Relaxed point defects in Sc4HfN5 (Immm)

Each is one defect in a periodic cell, named by the atoms that it adds and removes. Nearby atoms may have rearranged, and its site needn't be the most stable one. Unless it was free, the lattice is the bulk crystal's, which may come from another functional.

One interstitial Ni atom (Hf7N35NiSc28), relaxed in r2SCAN with the lattice free:
71
Lattice="-3.204 -9.0292 0.0008 -4.8035 2.2557 8.0143 -4.8036 2.2572 -8.0147" pbc="T T T"
N -6.401 -2.253 -6.471
Sc -6.408 -4.509 -6.385
Sc -6.401 -0.002 -6.392
Ni -9.606 -5.736 -4.824
N -7.962 -4.498 -4.82
Sc -8.006 -2.27 -4.803
Sc -4.816 -2.266 -4.801
N -4.783 -0.039 -4.82
Sc -4.555 2.101 -4.801
N -6.359 -6.796 -3.205
Sc -6.404 -4.51 -3.248
N -6.402 -2.259 -3.222
N -3.204 -2.267 -3.225
N -9.607 -2.238 -3.202
Sc -6.404 0.001 -3.241
Sc -3.167 -0.044 -3.222
N -6.405 2.21 -3.15
Sc -9.606 -4.383 -3.043
Sc -4.796 -6.767 -1.677
Sc -4.805 -2.261 -1.66
N -7.998 -4.507 -1.559
N -4.802 -4.51 -1.589
Sc -7.993 -2.232 -1.628
N -8.012 -0.005 -1.57
N -4.8 -0.01 -1.572
N -1.595 -0.009 -1.576
Sc -7.993 2.239 -1.644
Sc -4.807 2.245 -1.645
N -11.21 -4.512 -1.547
N -6.412 -6.768 -0.044
N -3.188 -6.769 -0.034
Hf -9.602 -4.51 0.025
Hf -6.417 -4.487 -0.039
Hf -3.194 -4.479 -0.035
N -9.606 -2.259 0.004
N -6.409 -2.26 -0.019
N -3.206 -2.259 -0.018
Hf -9.606 -0.007 -0.006
Hf -6.399 -0.013 -0.024
Hf -3.193 -0.022 -0.024
N -6.398 2.25 -0.009
N -9.601 2.25 -0.013
Sc -4.803 -6.646 1.417
N -11.178 -4.539 1.544
N -7.999 -4.522 1.548
N -4.801 -4.492 1.531
N -8.004 -0.011 1.548
N -4.831 -0.017 1.533
N -1.605 -0.027 1.48
Sc -8.01 -2.259 1.626
Sc -4.832 -2.292 1.603
Sc -7.973 2.214 1.603
Sc -4.794 2.245 1.625
N -6.441 -6.753 3.193
Sc -9.552 -4.531 3.214
Sc -6.404 -4.529 3.21
N -9.602 -2.269 3.195
N -6.42 -2.272 3.195
N -3.222 -2.294 3.194
Sc -3.443 -0.161 3.213
Sc -6.451 -0.025 3.214
N -6.392 2.239 3.195
N -7.999 -4.523 4.798
Sc -8.011 -2.263 4.772
Sc -4.835 -2.298 4.799
N -4.844 -0.017 4.811
Sc -4.796 2.245 4.767
Sc -6.422 -4.496 6.393
N -6.404 -2.261 6.441
Sc -6.399 -0.015 6.374
Hf -4.804 2.237 7.994
